Relaxed surfaces of Cu3Sn (Pmmn)

Miller indices refer to the conventional cell with roughly a = 4.3 Å, b = 5.4 Å, c = 4.8 Å. A slab's termination, or an adsorbate's site, needn't be the most stable one. Unless it was free, the lattice is the bulk crystal's, which may come from another functional.

A (001) slab (12 Cu and 4 Sn atoms), relaxed in RPBE:
16
Lattice="4.3714 0 0 0 5.601 0 0 0 22.6309" pbc="T T F"
Sn 1.093 1.4 7.099
Cu 1.093 4.201 7.594
Cu 3.279 0.017 8.083
Cu 3.279 2.784 8.083
Cu 1.093 0.08 9.665
Cu 1.093 2.72 9.665
Cu 3.279 1.4 10.36
Sn 3.279 4.201 10.465
Sn 1.093 1.4 12.166
Cu 1.093 4.201 12.271
Cu 3.279 2.881 12.966
Cu 3.279 5.521 12.966
Cu 1.093 2.817 14.547
Cu 1.093 5.584 14.547
Cu 3.279 1.4 15.037
Sn 3.279 4.201 15.532

A (001) slab with N added as an adsorbate (24 Cu, 1 N and 8 Sn atoms), relaxed in RPBE with the first 18 atoms held:
33
Lattice="4.3714 5.601 0 -4.3714 5.601 0 0 0 22.6309" pbc="T T F"
Sn 1.093 1.4 5.849
Sn 1.093 7.001 5.849
Cu -3.279 4.201 6.344
Cu 1.093 4.201 6.344
Cu -1.093 2.784 6.833
Cu -1.093 5.618 6.833
Cu 3.279 5.618 6.833
Cu -1.093 8.385 6.833
Cu 1.093 2.72 8.415
Cu -3.279 5.681 8.415
Cu 1.093 5.681 8.415
Cu 1.093 8.321 8.415
Cu -1.093 1.4 9.11
Cu -1.093 7.001 9.11
Sn -1.093 4.201 9.215
Sn 3.279 4.201 9.215
Sn 1.093 1.4 10.916
Sn 1.093 7.001 10.916
Cu -3.275 4.205 10.996
Cu 1.089 4.205 10.996
Cu -1.093 5.508 11.634
Cu -1.093 2.877 11.683
Cu 3.279 5.525 11.706
Cu -1.093 8.506 11.742
Cu 1.139 2.857 13.296
Cu 1.047 8.458 13.296
Cu -3.447 5.56 13.4
Cu 1.261 5.56 13.4
Cu -1.093 6.951 13.683
N 3.279 5.538 13.773
Cu -1.093 1.792 14.062
Sn -1.093 4.358 14.212
Sn -1.093 9.332 14.955

A (001) slab with N added as an adsorbate (24 Cu, 1 N and 8 Sn atoms), relaxed in RPBE with the first 18 atoms held:
33
Lattice="4.3714 5.601 0 -4.3714 5.601 0 0 0 22.6309" pbc="T T F"
Sn 1.093 1.4 5.849
Sn 1.093 7.001 5.849
Cu -3.279 4.201 6.344
Cu 1.093 4.201 6.344
Cu -1.093 2.784 6.833
Cu -1.093 5.618 6.833
Cu 3.279 5.618 6.833
Cu -1.093 8.385 6.833
Cu 1.093 2.72 8.415
Cu -3.279 5.681 8.415
Cu 1.093 5.681 8.415
Cu 1.093 8.321 8.415
Cu -1.093 1.4 9.11
Cu -1.093 7.001 9.11
Sn -1.093 4.201 9.215
Sn 3.279 4.201 9.215
Sn 1.093 1.4 10.916
Sn 1.093 7.001 10.916
Cu 1.093 4.201 10.953
Cu -3.279 4.201 11.079
Cu -1.103 2.91 11.776
Cu -1.103 5.492 11.776
Cu 3.288 5.492 11.776
Cu -1.083 8.511 11.776
Cu 1.093 2.765 13.243
Cu 1.093 5.637 13.244
Cu -3.279 5.662 13.301
Cu 1.093 8.339 13.302
Cu -1.092 1.4 13.81
Cu -1.093 7.001 13.81
Sn -1.096 4.201 14.57
N 1.093 4.201 14.606
Sn -1.089 9.802 14.57

A (001) slab (24 Cu and 8 Sn atoms), relaxed in RPBE with the first 18 atoms held:
32
Lattice="4.3714 5.601 0 -4.3714 5.601 0 0 0 22.6309" pbc="T T F"
Sn 1.093 1.4 5.849
Sn 1.093 7.001 5.849
Cu -3.279 4.201 6.344
Cu 1.093 4.201 6.344
Cu -1.093 2.784 6.833
Cu -1.093 5.618 6.833
Cu 3.279 5.618 6.833
Cu -1.093 8.385 6.833
Cu 1.093 2.72 8.415
Cu -3.279 5.681 8.415
Cu 1.093 5.681 8.415
Cu 1.093 8.321 8.415
Cu -1.093 1.4 9.11
Cu -1.093 7.001 9.11
Sn -1.093 4.201 9.215
Sn 3.279 4.201 9.215
Sn 1.093 1.4 10.916
Sn 1.093 7.001 10.916
Cu 1.094 4.201 11.008
Cu 1.091 9.802 11.008
Cu -1.093 2.885 11.716
Cu -1.093 5.518 11.717
Cu 3.279 5.518 11.723
Cu -1.093 8.487 11.721
Cu 1.093 2.826 13.294
Cu -3.279 5.58 13.295
Cu 1.093 5.58 13.295
Cu 1.093 8.427 13.294
Cu -1.093 1.404 13.783
Cu -1.093 7.003 13.782
Sn -1.093 4.204 14.291
Sn 3.279 4.203 14.3

A (001) slab with H added as an adsorbate (24 Cu, 1 H and 8 Sn atoms), relaxed in RPBE with the first 16 atoms held:
33
Lattice="4.3714 5.601 0 -4.3714 5.601 0 0 0 22.6309" pbc="T T F"
Sn 1.093 1.4 5.849
Sn 1.093 7.001 5.849
Cu -3.279 4.201 6.344
Cu 1.093 4.201 6.344
Cu -1.093 2.784 6.833
Cu -1.093 5.618 6.833
Cu 3.279 5.618 6.833
Cu -1.093 8.385 6.833
Cu 1.093 2.72 8.415
Cu -3.279 5.681 8.415
Cu 1.093 5.681 8.415
Cu 1.093 8.321 8.415
Cu -1.093 1.4 9.11
Cu -1.093 7.001 9.11
Sn -1.093 4.201 9.215
Sn 3.279 4.201 9.215
Sn 1.08 1.402 10.887
Sn 1.097 7.004 10.922
Cu -3.281 4.213 11.093
Cu 1.09 4.194 11.092
Cu -1.099 2.877 11.7
Cu 3.273 5.529 11.7
Cu -1.101 5.551 11.682
Cu -1.101 8.457 11.683
Cu 1.056 2.798 13.338
Cu -3.315 5.61 13.339
Cu 1.024 5.616 13.346
Cu 1.024 8.392 13.346
Cu -1.166 7.004 13.83
Cu 3.2 7.004 13.777
Sn -1.132 4.177 14.223
Sn 3.24 4.231 14.223
H -2.895 7.005 14.28

A (001) slab with H added as an adsorbate (24 Cu, 1 H and 8 Sn atoms), relaxed in RPBE with the first 16 atoms held:
33
Lattice="4.3714 5.601 0 -4.3714 5.601 0 0 0 22.6309" pbc="T T F"
Sn 1.093 1.4 5.849
Sn 1.093 7.001 5.849
Cu -3.279 4.201 6.344
Cu 1.093 4.201 6.344
Cu -1.093 2.784 6.833
Cu -1.093 5.618 6.833
Cu 3.279 5.618 6.833
Cu -1.093 8.385 6.833
Cu 1.093 2.72 8.415
Cu -3.279 5.681 8.415
Cu 1.093 5.681 8.415
Cu 1.093 8.321 8.415
Cu -1.093 1.4 9.11
Cu -1.093 7.001 9.11
Sn -1.093 4.201 9.215
Sn 3.279 4.201 9.215
Sn 1.093 1.4 10.887
Sn 1.093 7.001 10.916
Cu -3.279 4.203 11.081
Cu 1.093 4.198 11.081
Cu -1.094 2.862 11.697
Cu -1.092 5.539 11.697
Cu 3.278 5.539 11.697
Cu -1.092 8.463 11.697
Cu 1.093 2.837 13.315
Cu -3.279 5.564 13.315
Cu 1.093 5.636 13.351
Cu 1.093 8.367 13.351
Cu -1.035 1.4 13.816
Cu -1.151 7.001 13.816
H 1.093 1.4 14.243
Sn -1.093 4.201 14.229
Sn 3.279 4.201 14.229

A (001) slab with H added as an adsorbate (24 Cu, 1 H and 8 Sn atoms), relaxed in RPBE with the first 16 atoms held:
33
Lattice="4.3714 5.601 0 -4.3714 5.601 0 0 0 22.6309" pbc="T T F"
Sn 1.093 1.4 5.849
Sn 1.093 7.001 5.849
Cu -3.279 4.201 6.344
Cu 1.093 4.201 6.344
Cu -1.093 2.784 6.833
Cu -1.093 5.618 6.833
Cu 3.279 5.618 6.833
Cu -1.093 8.385 6.833
Cu 1.093 2.72 8.415
Cu -3.279 5.681 8.415
Cu 1.093 5.681 8.415
Cu 1.093 8.321 8.415
Cu -1.093 1.4 9.11
Cu -1.093 7.001 9.11
Sn -1.093 4.201 9.215
Sn 3.279 4.201 9.215
Sn 1.093 1.4 10.936
Cu -3.274 4.201 10.947
Cu 1.088 4.201 10.947
Sn 1.093 7.001 10.936
Cu -1.093 2.895 11.725
Cu -1.093 5.507 11.725
Cu 3.279 5.51 11.725
Cu -1.093 8.493 11.725
Cu 1.111 2.857 13.295
Cu -3.297 5.544 13.295
Cu 1.111 5.544 13.295
Cu 1.075 8.458 13.295
Cu -1.093 1.404 13.759
Cu -1.093 6.998 13.759
Sn -1.093 4.201 14.3
Sn 3.279 4.201 14.37
H 3.279 4.201 16.121

A (001) slab with CO added as an adsorbate (1 C, 24 Cu, 1 O and 8 Sn atoms), relaxed in RPBE with the first 16 atoms held:
34
Lattice="4.3714 5.601 0 -4.3714 5.601 0 0 0 22.6309" pbc="T T F"
Sn 1.093 1.4 5.849
Sn 1.093 7.001 5.849
Cu -3.279 4.201 6.344
Cu 1.093 4.201 6.344
Cu -1.093 2.784 6.833
Cu -1.093 5.618 6.833
Cu 3.279 5.618 6.833
Cu -1.093 8.385 6.833
Cu 1.093 2.72 8.415
Cu -3.279 5.681 8.415
Cu 1.093 5.681 8.415
Cu 1.093 8.321 8.415
Cu -1.093 1.4 9.11
Cu -1.093 7.001 9.11
Sn -1.093 4.201 9.215
Sn 3.279 4.201 9.215
Sn -3.268 7.001 10.906
Sn 1.082 7.001 10.906
Cu -3.279 4.201 11.017
Cu 1.093 4.201 11.017
Cu -1.093 5.474 11.667
Cu -1.093 8.529 11.667
Cu -1.093 2.782 11.844
Cu 3.279 5.619 11.844
Cu 1.082 2.805 13.288
Cu -3.29 5.597 13.288
Cu 1.104 5.597 13.288
Cu 1.104 8.406 13.288
Cu -1.093 7.001 13.708
Cu -1.093 1.401 14.111
Sn -1.093 4.291 14.238
Sn -1.093 9.712 14.238
C -1.093 1.401 16
O -1.093 1.402 17.152

A (001) slab with CO added as an adsorbate (1 C, 24 Cu, 1 O and 8 Sn atoms), relaxed in RPBE with the first 16 atoms held:
34
Lattice="4.3714 5.601 0 -4.3714 5.601 0 0 0 22.6309" pbc="T T F"
Sn 1.093 1.4 5.849
Sn 1.093 7.001 5.849
Cu -3.279 4.201 6.344
Cu 1.093 4.201 6.344
Cu -1.093 2.784 6.833
Cu -1.093 5.618 6.833
Cu 3.279 5.618 6.833
Cu -1.093 8.385 6.833
Cu 1.093 2.72 8.415
Cu -3.279 5.681 8.415
Cu 1.093 5.681 8.415
Cu 1.093 8.321 8.415
Cu -1.093 1.4 9.11
Cu -1.093 7.001 9.11
Sn -1.093 4.201 9.215
Sn 3.279 4.201 9.215
Sn 1.092 1.4 10.879
Sn 1.093 7.001 10.921
Cu -3.279 4.205 11.072
Cu 1.093 4.197 11.072
Cu -1.083 2.873 11.711
Cu -1.103 5.526 11.708
Cu 3.289 5.528 11.711
Cu -1.103 8.477 11.708
Cu 1.094 2.82 13.323
Cu -3.278 5.581 13.323
Cu 1.102 5.599 13.329
Cu 1.102 8.404 13.329
Cu -1.064 7.001 13.78
Cu 3.272 7.001 13.798
Sn -1.092 4.212 14.3
Sn -1.092 9.79 14.3
C 1.021 1.4 14.786
O 1.041 1.4 15.974
